Relaxed point defects in Ag2InGaTe2Se2 (C2)

Each is one defect in a periodic cell, named by the atoms that it adds and removes. Nearby atoms may have rearranged, and its site needn't be the most stable one. Unless it was free, the lattice is the bulk crystal's, which may come from another functional.

One interstitial F atom (Ag12FGa6In6Se12Te12, charge +1), loosely relaxed in r2SCAN+rVV10:
49
Lattice="8.9067 5.9254 4.4916 8.9067 -5.9254 4.4916 8.6755 0 -8.7232" pbc="T T T"
Te 13.117 1.62 -6.438
Se 10.763 -1.485 -4.475
Ag 13.012 -0.136 -4.327
In 8.616 0.032 -4.296
Se 15.503 4.399 -4.324
Se 15.313 -1.47 -4.219
Ga 15.135 -2.951 -2.346
Ag 19.676 -2.784 -2.158
Ag 11.045 -2.669 -2.187
Te 13.089 -4.498 -2.066
Te 17.372 -4.262 -2.052
Te 13.185 1.445 -2.063
Te 8.824 1.619 -2.019
Te 17.707 1.617 -2.043
Ag 15.348 3.103 -2.008
Ga 19.856 3.105 -2.034
Ga 11.047 2.96 -1.945
F 14.637 -1.835 -0.884
Ag 18.408 -0.422 -0.458
Se 6.681 -1.5 -0.126
Ag 9.017 -0.24 -0.006
In 4.546 0.047 0.008
Se 10.999 4.419 0.006
Se 11.281 -1.548 0.223
In 13.533 -0.064 0.23
In 22.191 -0.139 0.161
Ag 13.242 5.79 0.205
Se 15.444 4.372 0.334
Se 20.26 -1.876 0.375
Se 16.146 -0.588 0.955
Te 13.364 -4.226 2.25
Ag 6.668 -2.808 2.191
Te 17.355 1.338 2.21
Te 8.732 1.516 2.166
Te 8.996 -4.31 2.309
Ga 11.139 -2.853 2.254
Te 13.132 1.658 2.421
Ga 6.632 3.034 2.4
Ga 15.278 3.079 2.385
Ag 10.856 3.231 2.409
Ag 15.53 -2.574 2.565
Se 11.036 -1.492 4.284
In 8.862 -0.041 4.44
Ag 13.242 -0.106 4.518
Ag 9.016 5.869 4.499
In 17.7 -0.115 4.65
Se 11.263 4.505 4.701
Se 15.493 -1.451 4.948
Te 13.306 1.574 6.703

One interstitial F atom (Ag12FGa6In6Se12Te12, atomic moments summing to 0.7 μB), loosely relaxed in r2SCAN+rVV10:
49
Lattice="8.9067 5.9254 4.4916 8.9067 -5.9254 4.4916 8.6755 0 -8.7232" pbc="T T T"
Ag 8.75 -0.044 -8.647
Te 13.162 1.631 -6.413
Se 10.855 -1.468 -4.466
Se 15.405 -1.509 -4.432
Ag 13.13 -0.135 -4.313
In 8.687 0.03 -4.323
Se 15.45 4.412 -4.297
Ga 15.159 -2.918 -2.512
Ag 19.754 -2.795 -2.153
Te 13.121 -4.434 -2.109
Ag 10.936 -2.698 -2.109
Te 13.166 1.45 -2.058
Te 17.4 -4.192 -2.037
Te 17.675 1.546 -1.986
Te 8.885 1.562 -2.013
Ga 11.062 2.989 -2.027
Ag 15.351 3.074 -2.007
Ga 19.81 3.055 -1.979
F 14.501 -1.571 -1.379
Se 6.696 -1.425 -0.147
Se 11.008 4.426 -0.059
Ag 9.079 -0.207 0.07
Ag 18.058 -0.148 0.091
In 4.487 -0.028 0.08
Ag 13.292 5.759 0.07
In 13.587 -0.135 0.213
In 22.124 -0.146 0.162
Se 20.061 -1.718 0.348
Se 11.314 -1.548 0.284
Se 15.51 4.391 0.308
Se 15.864 -1.004 1.126
Ag 6.652 -2.899 2.02
Te 8.788 1.566 2.209
Te 8.979 -4.368 2.326
Te 13.218 -4.411 2.269
Ga 11.099 -2.872 2.293
Te 17.586 1.614 2.335
Te 13.205 1.749 2.355
Ga 6.669 3.069 2.412
Ga 15.391 3.101 2.373
Ag 10.923 3.281 2.381
Ag 15.422 -2.949 2.756
Se 11.112 -1.479 4.295
In 8.919 -0.054 4.446
Ag 13.339 -0.054 4.403
In 17.726 -0.069 4.563
Se 11.196 4.458 4.761
Se 15.539 -1.457 4.943
Te 13.265 1.533 6.68

One interstitial F atom (Ag32FGa16In16Se32Te32, charge -1), relaxed in r2SCAN+rVV10:
129
Lattice="-8.6755 -11.8508 8.7232 8.6755 -11.8508 -8.7232 8.9837 -11.8508 8.8966" pbc="T T T"
Ag 6.507 -14.578 -6.538
In 4.346 -17.776 -4.353
In 4.346 -5.973 -4.367
Se 6.599 -13.34 -4.164
Ga 2.172 -20.606 -2.157
Te 8.712 -16.197 -2.174
Te 4.304 -10.268 -2.221
Ga 10.958 -20.628 -2.108
Ag 6.601 -20.467 -2.106
Te 4.427 -16.16 -2.097
Ga 6.587 -14.695 -2.138
Se 2.165 -7.429 -0.152
Se 2.177 -19.264 -0.126
Se 10.935 -19.3 -0.082
Se 6.542 -13.389 -0.083
Ag 13.261 -18.085 -0.022
Ag 4.434 -17.896 0.047
In 0.019 -17.776 0.006
In 4.406 -11.882 0.036
Ag 4.414 -6.051 0.019
In 0.027 -5.909 -0.019
In 4.433 -23.685 0.063
Ag 8.728 -11.944 0.09
In 8.839 -17.703 0.17
Se 2.241 -13.352 0.2
Se 6.698 -19.239 0.265
Te -0.003 -22.124 2.146
Te -0.052 -10.248 2.135
Ga 2.255 -26.527 2.217
Ag 6.665 -26.449 2.237
Te 8.808 -22.093 2.221
Ga -2.147 -20.641 2.193
Ag 2.259 -20.526 2.233
Te 4.436 -16.155 2.191
Ga 2.263 -14.701 2.229
Ga -2.165 -8.708 2.188
Ag 2.227 -8.688 2.21
Ga 11.076 -26.546 2.31
Te 4.535 -22.104 2.349
Ga 6.665 -20.592 2.285
Ag 11.08 -20.5 2.319
Te 0.13 -16.195 2.283
Te 9.164 -16.041 2.329
Ag 6.795 -14.69 2.295
Te 4.507 -10.262 2.295
Te 0.109 -4.304 2.252
Te 13.347 -22.098 2.384
Se 2.267 -25.172 4.236
Se -2.161 -19.306 4.227
Se 2.214 -13.34 4.248
Se -2.153 -7.38 4.232
Se 11.057 -25.199 4.339
Se 6.684 -19.25 4.316
In 0.093 -23.717 4.42
Ag 0.101 -17.949 4.413
In 4.513 -17.779 4.442
Ag 8.926 -17.84 4.357
In 0.02 -11.893 4.374
Ag 0.119 -6.044 4.387
In 4.48 -5.923 4.445
Ag 13.32 -23.837 4.52
In 8.896 -23.707 4.48
Se -2.138 -13.365 4.506
Ag 4.468 -11.977 4.455
In 8.889 -11.873 4.487
Se 6.747 -25.207 4.603
Ag 4.514 -23.77 4.554
Se 2.37 -19.287 4.606
Se 6.72 -13.345 4.642
Se 2.34 -7.44 4.577
Se 11.151 -19.274 4.7
Te 0.036 -16.166 6.523
Ga -2.114 -14.674 6.547
Te -4.341 -10.209 6.539
Ag 6.72 -32.369 6.648
Te 8.875 -28.041 6.623
Ag 2.307 -26.468 6.557
Ga 2.373 -20.645 6.636
Ag -2.108 -20.533 6.607
Te -4.247 -16.181 6.597
Te 8.874 -16.19 6.598
Ag -6.528 -14.601 6.584
Ag 2.309 -14.584 6.622
Te 0.149 -10.274 6.634
Te 4.448 -10.245 6.59
Te 4.592 -28.029 6.707
Ga 6.741 -26.531 6.651
Ag 11.13 -26.442 6.721
Te 0.188 -22.082 6.657
Te 4.495 -22.138 6.74
Te 8.992 -22.104 6.749
Ga 11.139 -20.628 6.71
Ag 6.71 -20.512 6.676
Te 4.582 -16.168 6.71
Ga 6.737 -14.694 6.667
Se 2.305 -19.242 8.639
Se -2.106 -13.347 8.597
Se 6.756 -25.226 8.674
Se 6.729 -13.346 8.702
In 0.144 -17.776 8.78
Ag 0.15 -11.975 8.802
In 4.569 -11.862 8.846
Se 2.304 -25.165 8.873
Ag 8.973 -23.836 8.892
Ag 4.582 -17.908 8.852
Se -6.402 -13.327 8.916
Ag 8.99 -11.976 8.872
Se 6.886 -31.17 9.044
Se -2.011 -19.269 8.955
Se 6.859 -19.238 9.04
Se 2.408 -13.347 9.002
In 4.544 -23.823 9.068
Te 4.567 -28.259 10.906
F 4.492 -25.134 10.933
Te -4.286 -16.18 10.894
Ag 6.78 -26.592 11.042
Ga 2.822 -26.277 10.985
Te 0.128 -22.086 10.961
Ga -2.027 -20.622 10.981
Ag 2.337 -20.413 11.041
Te 4.551 -16.174 10.997
Te 4.64 -21.932 11.132
Te 0.257 -16.184 11.059
Se -2.044 -19.269 13.008
Se 2.371 -25.169 13.145
Ag 0.211 -17.916 13.201
Ag 4.62 -23.721 13.259
Se 2.485 -19.24 13.447
Te 0.328 -22.088 15.463

One interstitial Na atom (Ag12Ga6In6NaSe12Te12, charge -1), relaxed in r2SCAN+rVV10:
49
Lattice="8.9067 5.9254 4.4916 8.9067 -5.9254 4.4916 8.6755 0 -8.7232" pbc="T T T"
Te 13.199 1.66 -6.413
Se 15.332 4.41 -4.466
Se 11.086 -1.398 -4.428
In 8.876 0.026 -4.287
Se 15.479 -1.49 -4.243
Ag 13.378 0.126 -4.133
Ag 14.843 2.414 -2.907
Te 17.629 -4.425 -2.15
Ga 15.585 -2.776 -2.17
Te 13.389 -4.226 -2.057
Ag 11.009 -2.778 -2.141
Ag 19.791 -2.737 -2.087
Te 21.836 1.527 -2.07
Te 8.791 1.73 -2.099
Te 17.57 1.737 -2.054
Ga 11.045 3.079 -2.125
Ga 19.782 3.163 -1.929
Te 12.767 1.209 -1.694
Se 15.641 -1.451 -0.204
Se 11.094 4.649 -0.245
Ag 9.106 0.053 0.038
Na 15.232 1.504 0.025
Ag 13.566 5.814 -0.009
Se 6.769 -1.231 0.09
Ag 17.888 -0.066 0.065
In 4.438 -0.02 0.101
In 22.115 0.026 0.236
Se 11.022 -1.642 0.302
Se 20.025 -1.528 0.316
Se 15.691 4.398 0.397
In 13.406 -0.9 1.548
Ag 15.29 -2.936 2.089
Ag 10.96 3.465 2.086
Ag 6.492 -2.825 2.168
Te 8.851 1.728 2.227
Ga 6.654 3.153 2.165
Te 13.004 -4.501 2.259
Ga 10.82 -2.959 2.28
Te 17.577 1.664 2.333
Te 8.731 -4.473 2.371
Te 13.318 2.086 2.408
Ga 15.528 3.363 2.598
Se 11.044 -1.494 4.284
Ag 13.292 0.01 4.318
In 8.93 0.033 4.431
In 17.714 -0.041 4.507
Ag 8.972 5.643 4.492
Se 15.553 -1.519 4.608
Se 11.23 4.379 4.725

One interstitial Na atom (Ag12Ga6In6NaSe12Te12, atomic moments summing to 0.7 μB), relaxed in r2SCAN+rVV10:
49
Lattice="8.9067 5.9254 4.4916 8.9067 -5.9254 4.4916 8.6755 0 -8.7232" pbc="T T T"
Te 13.186 1.681 -6.408
Se 11.071 -1.372 -4.489
Se 15.364 4.426 -4.491
In 8.846 0.022 -4.284
Se 15.47 -1.508 -4.176
Ag 13.383 0.114 -4.163
Ag 14.819 2.425 -2.962
Ag 11.028 -2.751 -2.22
Te 17.579 -4.386 -2.113
Ga 15.499 -2.795 -2.107
Te 8.757 1.727 -2.097
Te 17.578 1.765 -2.101
Ga 11.021 3.059 -2.1
Te 13.344 -4.265 -2.029
Ag 19.762 -2.738 -2.035
Ga 19.812 3.151 -1.971
Te 12.768 1.195 -1.721
Se 15.643 -1.374 -0.154
Se 11.08 4.564 -0.16
Na 15.27 1.588 -0.064
Ag 9.082 -0.002 0.004
Ag 17.953 0.033 0.049
Ag 13.469 5.78 0.037
Se 6.741 -1.293 0.095
In 4.465 0.023 0.098
In 22.129 0.018 0.217
Se 11.046 -1.672 0.312
Se 20.02 -1.52 0.355
Se 15.645 4.41 0.428
In 13.366 -0.808 1.32
Ag 6.49 -2.834 2.224
Ag 15.297 -2.767 2.158
Te 8.825 1.67 2.201
Ga 6.656 3.142 2.157
Ag 10.959 3.376 2.186
Te 13.074 -4.423 2.265
Ga 10.851 -2.977 2.325
Te 17.618 1.669 2.34
Te 8.749 -4.461 2.388
Te 13.339 1.951 2.388
Ga 15.554 3.312 2.594
Se 11.053 -1.514 4.308
Ag 13.296 -0.088 4.275
In 8.925 0.009 4.429
In 17.758 -0.021 4.529
Ag 9.009 5.681 4.528
Se 15.581 -1.487 4.608
Se 11.266 4.402 4.683
Te 13.169 1.498 6.618

One interstitial Na atom (Ag32Ga16In16NaSe32Te32, charge +1), relaxed in r2SCAN+rVV10:
129
Lattice="-8.6755 -11.8508 8.7232 8.6755 -11.8508 -8.7232 8.9837 -11.8508 8.8966" pbc="T T T"
Ag 6.51 -14.585 -6.537
In 4.345 -17.766 -4.354
Ag 4.344 -11.985 -4.363
Se 6.602 -13.33 -4.169
Te 8.733 -16.165 -2.181
Ag 2.188 -14.577 -2.188
Te 4.324 -10.23 -2.23
Ga 11.011 -20.604 -2.096
Ag 6.585 -20.508 -2.133
Te 4.448 -16.158 -2.094
Ga 6.594 -14.673 -2.14
Ga 2.145 -8.811 -2.125
Se 2.174 -19.269 -0.168
Se 10.995 -19.248 -0.072
Se 6.588 -13.334 -0.107
Se 2.152 -7.412 -0.144
Ag 4.424 -17.905 0.032
In 4.452 -11.826 0.04
In -0.006 -5.919 0.011
Ag -0.002 -0.128 0.007
In 4.369 -23.661 0.063
In 13.26 -23.685 0.134
Ag 13.245 -17.888 0.137
In 8.834 -17.765 0.082
Ag 0.052 -11.969 0.063
Ag 8.841 -11.977 0.076
Ag 4.414 -6.075 0.057
Se 6.679 -19.258 0.239
Se 2.296 -13.328 0.187
Te -0.029 -22.081 2.147
Ga 2.246 -26.531 2.23
Te 8.794 -22.106 2.232
Ga -2.16 -20.584 2.182
Ag 11.077 -20.562 2.244
Ag 2.24 -20.522 2.194
Te 0.193 -16.19 2.194
Te 4.423 -16.168 2.18
Ga 2.324 -14.633 2.228
Te -0.016 -10.229 2.171
Ga -2.167 -8.746 2.193
Ag 2.257 -8.653 2.228
Ag 6.649 -26.481 2.302
Ga 11.093 -26.529 2.313
Te 4.513 -22.08 2.33
Ga 6.663 -20.599 2.267
Te 8.949 -16.164 2.35
Ag 6.684 -14.572 2.264
Te 4.518 -10.238 2.312
Te 0.1 -4.315 2.272
Te 13.364 -22.082 2.403
Se -2.208 -19.181 4.202
Se -2.179 -7.409 4.223
Se 2.232 -25.186 4.256
Se 11.071 -25.184 4.341
Se 6.649 -19.281 4.314
Na -2.041 -16.231 4.25
Se 2.25 -13.335 4.273
In 0.081 -23.693 4.411
Ag 0.271 -17.934 4.416
Ag -4.315 -12.009 4.363
Ag 4.508 -11.979 4.447
In 0.097 -11.843 4.42
Ag 0.078 -6.058 4.406
In 4.497 -29.63 4.456
Ag 4.483 -23.84 4.453
In 8.915 -23.701 4.498
Ag 8.848 -17.869 4.503
In 4.53 -17.751 4.461
Se 6.75 -25.181 4.618
Se 2.418 -19.315 4.594
In 13.096 -17.9 4.565
Se -2.055 -13.374 4.575
Se 6.761 -13.336 4.642
Se 2.337 -7.41 4.602
Se 11.017 -19.378 4.683
Ag -6.496 -14.594 6.548
Te -4.346 -10.254 6.494
Te 8.899 -28 6.615
Ga 6.736 -26.538 6.627
Ag 2.323 -26.438 6.623
Te 4.466 -22.097 6.59
Ag -2.089 -20.482 6.556
Te -4.226 -16.185 6.629
Te 0.059 -16.154 6.603
Te 8.889 -16.159 6.647
Ag 2.347 -14.582 6.64
Te 4.476 -10.242 6.589
Ga 11.167 -32.467 6.697
Ag 6.746 -32.37 6.663
Te 4.593 -28.014 6.715
Te 0.165 -22.076 6.669
Ga 2.328 -20.619 6.653
Ag 6.732 -20.518 6.691
Te 4.606 -16.162 6.729
Ga 6.749 -14.665 6.679
Ga -2.081 -14.59 6.721
Te 0.179 -10.237 6.677
Te 8.983 -22.127 6.785
Se 6.737 -25.09 8.585
Se 2.33 -19.271 8.674
Se -2.115 -13.286 8.711
Se 6.731 -13.333 8.715
In 8.988 -29.67 8.823
Ag 0.187 -11.977 8.805
In 4.537 -23.671 8.867
Ag 4.577 -17.907 8.861
In 0.163 -17.817 8.85
Se -6.425 -13.342 8.916
Se 6.819 -31.111 9.037
Se 2.417 -25.197 9.001
Se -2.001 -19.278 8.961
Se 2.432 -13.331 9.008
Se 6.829 -19.267 9.054
Ag 6.88 -26.487 10.735
Te -4.295 -16.182 10.911
Te 4.541 -28.034 11.042
Ga 2.397 -26.503 11.046
Te 0.136 -22.1 10.951
Ga -2.005 -20.612 11
Ag 2.405 -20.525 11.046
Te 4.555 -16.167 10.998
Te 4.678 -22.097 11.145
Te 0.265 -16.164 11.073
Se -2.018 -19.261 13.024
Se 2.395 -25.184 13.081
In 0.235 -23.689 13.223
Ag 0.238 -17.913 13.208
Se 2.498 -19.259 13.405
Te 0.34 -22.09 15.487

One interstitial O atom (Ag12Ga6In6OSe12Te12, charge -2), loosely relaxed in r2SCAN+rVV10:
49
Lattice="8.9067 5.9254 4.4916 8.9067 -5.9254 4.4916 8.6755 0 -8.7232" pbc="T T T"
Ag 13.161 -0.07 -4.372
Se 15.262 4.38 -4.426
Se 10.976 -1.534 -4.328
In 8.795 -0.061 -4.328
In 17.54 0.052 -4.224
Ag 17.475 5.738 -4.182
Se 15.407 -1.492 -4.082
Te 17.618 -4.323 -2.076
Ag 10.949 -2.996 -2.059
Ga 15.43 -2.872 -2.065
Te 8.851 1.591 -2.082
Te 13.139 1.591 -2.136
Ga 10.981 3.091 -2.109
Ag 15.471 3.097 -2.093
Ag 19.968 -2.829 -1.977
Te 21.991 1.61 -1.983
Te 13.318 -4.418 -1.906
Te 17.726 1.519 -1.868
Ga 19.816 3.091 -1.895
In 4.403 -0.204 -0.283
Se 15.42 -1.469 -0.09
Se 10.936 4.382 -0.08
Se 6.708 -1.468 0.063
In 13.198 -0.075 0.093
Se 11.011 -1.51 0.219
Ag 8.85 0.014 0.193
Se 15.567 4.426 0.209
Se 19.903 -1.512 0.342
In 22.051 -0.007 0.265
Ag 17.656 -0.116 0.391
Ag 13.182 5.769 0.375
Te 4.597 1.492 2.115
Ga 6.669 3.049 2.224
Te 13.254 -4.05 2.3
Ag 6.757 -2.831 2.323
Ga 11.035 -2.775 2.298
Ag 15.6 -2.607 2.337
Te 8.954 1.765 2.315
Te 9.016 -4.427 2.355
Te 17.409 1.738 2.359
Ag 11.381 3.153 2.424
Ga 14.883 3.484 2.403
O 13.287 4.499 2.428
Te 13.429 1.247 2.473
Se 10.935 -1.531 4.395
In 17.757 0.044 4.456
Se 15.591 -1.453 4.762
Ag 13.199 -0.301 4.758
Se 11.071 4.43 4.863

One interstitial O atom (Ag12Ga6In6OSe12Te12), loosely relaxed in r2SCAN+rVV10:
49
Lattice="8.9067 5.9254 4.4916 8.9067 -5.9254 4.4916 8.6755 0 -8.7232" pbc="T T T"
Se 10.789 -1.582 -4.444
Ag 12.842 -0.085 -4.379
Se 15.266 4.407 -4.391
In 8.711 0.036 -4.346
Ag 17.511 5.73 -4.265
Se 15.353 -1.268 -3.897
Te 13.677 1.366 -2.223
Te 17.589 -4.323 -2.141
Ag 15.793 3.229 -2.052
Te 13.296 -4.299 -2.046
Ag 11.014 -2.759 -2.008
Ga 15.454 -2.834 -2.021
Ag 19.822 -2.721 -2.042
Te 9.093 1.517 -2.009
Te 17.907 1.519 -1.96
Ga 19.939 3.104 -2.045
Ga 10.936 3.371 -2.045
O 12.614 2.839 -1.499
Se 6.517 -1.546 -0.104
In 4.414 0.008 -0.013
Se 10.782 4.649 0.02
Ag 8.74 -0.225 0.131
In 13.388 -0.146 0.094
Ag 13.123 5.812 0.08
Se 15.467 -1.73 0.153
Ag 17.516 -0.143 0.222
In 22.043 0.038 0.172
Se 11.108 -1.455 0.315
Se 19.88 -1.42 0.311
Se 15.443 4.502 0.26
Te 13.292 -4.301 2.239
Te 4.507 1.626 2.245
Te 8.787 1.628 2.196
Te 13.309 1.657 2.228
Ga 11.14 -2.811 2.324
Te 17.6 1.667 2.305
Ga 6.64 3.12 2.267
Ga 15.448 3.135 2.276
Ag 11.029 3.24 2.276
Te 8.937 -4.208 2.443
Ag 6.731 -2.552 2.51
Ag 15.679 -2.926 2.601
Se 11.106 -1.435 4.343
Ag 13.278 0.034 4.447
In 8.939 0.032 4.452
In 17.56 0.184 4.64
Se 11.163 4.456 4.669
Se 15.491 -1.416 4.761
Te 13.46 1.694 6.663

One interstitial O atom (Ag12Ga6In6OSe12Te12, charge +2), loosely relaxed in r2SCAN+rVV10:
49
Lattice="8.9067 5.9254 4.4916 8.9067 -5.9254 4.4916 8.6755 0 -8.7232" pbc="T T T"
Se 10.905 -1.513 -4.418
Se 15.336 4.394 -4.425
Ag 13.125 -0.141 -4.343
In 8.779 0.02 -4.341
Ag 17.576 5.717 -4.163
Se 15.411 -1.465 -4.11
Te 13.206 -4.264 -2.154
Te 13.209 1.666 -2.219
Te 17.527 -4.314 -2.114
Ga 15.373 -2.828 -2.104
Ag 10.893 -2.743 -2.058
Ag 19.782 -2.747 -2.068
Te 8.889 1.624 -2.068
Ga 11.037 3.117 -2.093
Ag 15.486 3.23 -1.995
Te 17.637 1.482 -1.88
Ga 19.774 2.963 -1.897
O 3.653 0.452 -1.49
Ag 13.293 5.767 -0.119
Se 6.596 -1.655 -0.013
Se 15.278 -1.567 0
In 13.223 0.092 0.049
Se 11.025 4.446 -0.029
Se 10.977 -1.285 0.117
Ag 8.623 -0.057 0.077
In 22.059 -0.076 0.139
Ag 17.557 -0.285 0.24
Se 19.88 -1.516 0.34
In 4.39 -0.325 0.29
Se 15.507 4.475 0.364
Te 13.237 -4.112 1.857
Ga 11.024 -2.653 2.102
Te 4.484 1.619 2.243
Te 8.826 1.616 2.236
Te 17.613 1.549 2.298
Ga 6.66 3.053 2.252
Ag 11.093 3.185 2.33
Te 9.1 -4.405 2.39
Ag 6.793 -2.91 2.392
Ag 15.547 -2.741 2.431
Te 13.337 1.595 2.381
Ga 15.476 3.055 2.355
Se 11.073 -1.499 4.269
Ag 13.274 -0.123 4.537
In 8.916 -0.003 4.487
In 17.732 -0.019 4.577
Se 15.544 -1.487 4.737
Se 11.069 4.251 4.791
Te 13.326 1.602 6.67

One interstitial O atom (Ag12Ga6In6OSe12Te12, charge -1, atomic moments summing to 0.8 μB), loosely relaxed in r2SCAN+rVV10:
49
Lattice="8.9067 5.9254 4.4916 8.9067 -5.9254 4.4916 8.6755 0 -8.7232" pbc="T T T"
Ag 13.158 -0.097 -4.361
Se 15.273 4.386 -4.423
Se 10.967 -1.548 -4.349
In 8.801 -0.053 -4.304
In 17.566 0.02 -4.216
Ag 17.447 5.788 -4.161
Se 15.413 -1.506 -4.068
Ag 4.387 -0.102 -4.056
Ag 10.903 -3.007 -2.083
Te 13.132 1.584 -2.14
Ga 10.985 3.09 -2.1
Ag 15.468 3.055 -2.131
Te 17.604 -4.31 -2.045
Ga 15.414 -2.869 -2.03
Ag 19.994 -2.864 -1.986
Te 8.863 1.574 -2.048
Te 22.02 1.617 -1.95
Te 13.276 -4.429 -1.866
Te 17.742 1.52 -1.885
Ga 19.837 3.08 -1.918
In 4.37 -0.169 -0.296
Se 15.407 -1.426 -0.085
Se 10.978 4.419 -0.09
Se 6.629 -1.481 0.007
In 13.17 -0.051 0.096
Se 11.012 -1.527 0.215
Ag 8.815 -0.06 0.188
Se 15.571 4.394 0.185
Se 19.893 -1.539 0.336
In 22.036 -0.039 0.288
Ag 17.686 -0.104 0.384
Te 4.633 1.476 2.133
Ga 6.693 3.053 2.234
Te 9.02 -4.434 2.346
Te 13.335 -3.998 2.317
Ag 6.782 -2.808 2.308
Ga 11.038 -2.804 2.276
Ag 15.705 -2.534 2.323
Te 8.972 1.727 2.29
O 13.19 4.52 2.319
Te 17.361 1.732 2.353
Ga 14.833 3.479 2.356
Te 13.372 1.271 2.516
Ag 11.349 3.191 2.466
Se 10.958 -1.569 4.381
In 17.765 0.041 4.444
Se 15.601 -1.451 4.771
Ag 13.199 -0.305 4.813
Se 11.055 4.466 4.848

One interstitial O atom (Ag12Ga6In6OSe12Te12, charge +1, atomic moments summing to 0.7 μB), loosely relaxed in r2SCAN+rVV10:
49
Lattice="8.9067 5.9254 4.4916 8.9067 -5.9254 4.4916 8.6755 0 -8.7232" pbc="T T T"
Ag 12.978 -0.176 -4.514
Se 10.817 -1.535 -4.396
Se 15.281 4.412 -4.376
In 8.716 0.068 -4.334
Se 15.383 -1.324 -3.925
Te 13.67 1.324 -2.267
Te 17.578 -4.339 -2.154
Te 13.28 -4.287 -2.031
Ag 10.974 -2.779 -1.986
Ga 15.453 -2.842 -2.003
Ag 19.772 -2.707 -2.026
Te 9.07 1.535 -1.998
Ag 15.716 3.206 -2.022
Ga 19.901 3.168 -2.005
Ga 10.935 3.359 -2.049
Te 17.858 1.53 -1.943
O 12.603 2.762 -1.505
Se 6.531 -1.524 -0.09
In 4.415 0.021 -0.003
Se 10.821 4.635 0.019
Ag 8.763 -0.214 0.133
In 13.441 -0.141 0.134
Ag 13.137 5.832 0.094
Se 15.506 -1.735 0.167
Ag 17.565 -0.157 0.209
In 22.064 0.054 0.19
Se 11.136 -1.428 0.294
Se 19.909 -1.425 0.319
Se 15.453 4.508 0.273
Te 13.263 -4.292 2.249
Te 8.776 1.635 2.191
Te 4.484 1.674 2.232
Te 13.308 1.671 2.242
Ga 11.126 -2.777 2.311
Te 17.586 1.655 2.294
Ga 6.639 3.136 2.271
Ga 15.451 3.147 2.297
Ag 11.012 3.234 2.273
Te 8.924 -4.197 2.429
Ag 6.679 -2.596 2.448
Ag 15.644 -2.934 2.611
Se 11.106 -1.429 4.349
In 8.944 0.039 4.44
Ag 13.287 0.015 4.44
Ag 8.854 5.736 4.438
In 17.591 0.173 4.632
Se 11.166 4.456 4.671
Se 15.505 -1.41 4.762
Te 13.377 1.68 6.653

One interstitial N atom (Ag12Ga6In6NSe12Te12, charge -3), loosely relaxed in r2SCAN+rVV10:
49
Lattice="8.9067 5.9254 4.4916 8.9067 -5.9254 4.4916 8.6755 0 -8.7232" pbc="T T T"
In 8.828 -0.089 -4.364
Ag 13.165 -0.013 -4.373
Se 15.237 4.368 -4.442
Se 11.023 -1.547 -4.267
In 17.487 0.076 -4.199
Se 15.378 -1.507 -4.093
Ag 17.43 5.729 -4.147
Te 17.684 -4.294 -2.087
Ag 10.996 -3.079 -2.053
Ga 15.463 -2.894 -2.072
Ag 20.081 -2.804 -2.078
Te 8.823 1.595 -2.115
Te 13.12 1.603 -2.113
Ga 10.946 3.089 -2.147
Ag 15.478 3.092 -2.129
Te 21.993 1.61 -1.958
Te 13.362 -4.48 -1.831
Te 17.711 1.492 -1.807
Ga 19.797 3.085 -1.841
In 4.409 -0.249 -0.353
Se 15.416 -1.443 -0.148
Se 10.9 4.377 -0.135
Se 6.765 -1.49 0.102
In 13.162 -0.097 0.098
Se 10.949 -1.485 0.154
Ag 8.814 0.101 0.214
Se 15.614 4.42 0.157
Se 19.908 -1.546 0.279
In 22.038 -0.012 0.29
Ag 17.668 -0.157 0.465
Ag 13.185 5.758 0.496
Te 4.648 1.458 2.075
Ga 11.013 -2.743 2.239
Ga 6.702 3.044 2.2
Te 13.254 -3.928 2.32
Ag 6.801 -2.865 2.318
Ag 15.632 -2.527 2.287
Te 9.019 1.808 2.34
Te 9.047 -4.469 2.36
Te 17.411 1.749 2.354
Ga 14.816 3.527 2.4
N 13.215 4.516 2.386
Te 13.462 1.165 2.501
Ag 11.44 3.189 2.461
Se 10.854 -1.523 4.354
In 17.739 0.035 4.436
Se 15.56 -1.439 4.759
Ag 13.112 -0.336 4.831
Se 11.03 4.449 4.968

One interstitial N atom (Ag12Ga6In6NSe12Te12, charge -1), loosely relaxed in r2SCAN+rVV10:
49
Lattice="8.9067 5.9254 4.4916 8.9067 -5.9254 4.4916 8.6755 0 -8.7232" pbc="T T T"
Ag 8.706 -0.01 -8.58
Se 10.903 -1.456 -4.481
Ag 13.164 -0.116 -4.344
In 8.739 0.04 -4.296
Se 15.43 4.446 -4.3
Se 15.416 -1.498 -4.123
Ag 19.751 -2.857 -2.174
Te 13.144 -4.362 -2.084
Ag 10.913 -2.748 -2.126
Te 13.206 1.58 -2.149
Ga 11.061 3.059 -2.059
Te 17.375 -4.18 -1.969
Ga 15.155 -2.709 -1.983
Te 17.751 1.658 -2.022
Ga 19.893 3.138 -2.045
Te 8.963 1.513 -1.949
Ag 15.429 3.178 -1.945
N 14.598 -1.814 -0.459
Se 6.483 -1.59 -0.128
In 13.249 -0.25 -0.063
In 4.464 0.071 -0.053
Ag 18.197 -0.088 -0.018
Se 10.993 4.444 -0.043
Ag 13.227 5.84 0.117
Ag 8.67 -0.241 0.172
In 22.146 -0.038 0.176
Se 20.142 -1.697 0.301
Se 10.967 -1.518 0.272
Se 15.494 4.467 0.361
Se 15.894 -1.015 0.715
Te 13.375 -4.197 2.214
Te 8.789 1.611 2.228
Te 13.25 1.559 2.183
Ag 6.741 -2.802 2.26
Ga 11.127 -2.847 2.271
Te 4.524 1.628 2.262
Te 17.603 1.577 2.299
Ga 15.405 2.992 2.302
Te 9.021 -4.364 2.38
Ga 6.669 3.124 2.386
Ag 11.052 3.207 2.367
Ag 15.69 -2.708 2.637
Se 11.078 -1.473 4.305
Ag 13.284 -0.032 4.389
In 8.892 -0.023 4.468
In 17.734 -0.006 4.563
Se 11.192 4.53 4.681
Se 15.541 -1.392 4.921
Te 13.335 1.592 6.646
